Relaxed point defects in Ti3Mn3N (Fd-3m)

Each is one defect in a periodic cell, named by the atoms that it adds and removes. Nearby atoms may have rearranged, and its site needn't be the most stable one. Unless it was free, the lattice is the bulk crystal's, which may come from another functional.

One N vacancy (Mn48N15Ti48, net moment 17.8 μB), relaxed in r2SCAN:
111
Lattice="0 11.3018 0 -11.3018 0 0 0 0 11.3018" pbc="T T T"
Mn -5.651 0 0
N -8.474 2.828 0.005
Mn -2.839 2.839 0
N -5.651 5.651 0
Mn 0 5.651 0
Mn -8.463 8.463 0
Mn -3.281 0.503 0.503
Mn -5.152 2.325 0.503
Mn -8.976 6.15 0.503
Mn -10.799 8.021 0.503
Ti -7.064 4.238 0.667
Ti -1.447 9.854 0.711
Ti -7.811 1.421 1.421
Ti -0.711 1.447 1.447
Ti -9.881 3.491 1.421
Ti -4.238 4.989 1.415
Ti -6.313 7.064 1.415
Ti -2.165 7.064 1.412
Ti -4.237 9.137 1.412
Ti -9.854 10.591 1.447
Ti -1.412 4.237 2.165
Ti -7.064 9.89 2.165
Mn -5.152 0.503 2.325
Mn -3.325 2.326 2.326
Mn -10.799 6.15 2.325
Mn -8.975 7.976 2.326
N -8.474 0.005 2.828
Mn -2.839 0 2.839
N -11.297 2.828 2.828
Mn -5.645 2.829 2.829
Mn -8.473 5.657 2.829
N -2.825 5.651 2.825
N -5.651 8.477 2.825
Mn 0 8.463 2.839
Mn -7.973 3.329 3.329
Mn -6.149 5.153 3.328
Mn -2.326 8.975 3.325
Mn -0.503 10.799 3.281
Ti -9.881 1.421 3.491
Ti -4.238 7.064 3.49
Ti -7.064 0.667 4.238
Ti -1.412 2.165 4.237
Ti -10.635 4.238 4.238
Ti -3.49 4.238 4.238
Ti -1.415 6.313 4.238
Ti -7.064 7.812 4.238
Ti -9.137 9.89 4.237
Ti -4.989 9.887 4.238
Ti -4.238 1.415 4.989
Ti -9.887 7.064 4.989
Mn -6.149 3.328 5.153
Mn -7.974 5.153 5.153
Mn -0.503 8.976 5.152
Mn -2.325 10.799 5.152
Mn -2.829 8.473 5.645
N -5.651 0 5.651
Mn 0 0 5.651
Mn -8.473 2.829 5.657
N -2.825 2.825 5.651
Mn -5.651 5.651 5.651
N 0 5.651 5.651
N -8.477 8.477 5.651
Mn -8.976 0.503 6.15
Mn -10.799 2.325 6.15
Mn -3.328 6.149 6.149
Mn -5.153 7.974 6.149
Ti -1.415 4.238 6.313
Ti -7.064 9.887 6.313
Ti -6.313 1.415 7.064
Ti -2.165 1.412 7.064
Ti -4.238 3.49 7.064
Ti -9.887 4.989 7.064
Ti -7.812 7.064 7.064
Ti -0.667 7.064 7.064
Ti -9.89 9.137 7.064
Ti -4.238 10.635 7.064
Ti -7.064 4.238 7.812
Ti -1.421 9.881 7.811
Mn -10.799 0.503 8.021
Mn -8.975 2.326 7.976
Mn -5.153 6.149 7.974
Mn -3.329 7.973 7.973
Mn -8.463 0 8.463
N -5.651 2.825 8.477
Mn 0 2.839 8.463
Mn -2.829 5.645 8.473
N -8.477 5.651 8.477
Mn -5.657 8.473 8.473
N -0.005 8.474 8.474
N -2.828 11.297 8.474
Mn -2.326 3.325 8.975
Mn -0.503 5.152 8.976
Mn -7.976 8.975 8.975
Mn -6.15 10.799 8.976
Ti -4.237 1.412 9.137
Ti -9.89 7.064 9.137
Ti -1.447 0.711 9.854
Ti -7.064 2.165 9.89
Ti -9.137 4.237 9.89
Ti -4.989 4.238 9.887
Ti -7.064 6.313 9.887
Ti -1.421 7.811 9.881
Ti -10.591 9.854 9.854
Ti -3.491 9.881 9.881
Ti -9.854 1.447 10.591
Ti -4.238 7.064 10.635
Mn -0.503 3.281 10.799
Mn -2.325 5.152 10.799
Mn -6.15 8.976 10.799
Mn -8.021 10.799 10.799
N -2.828 8.474 11.297
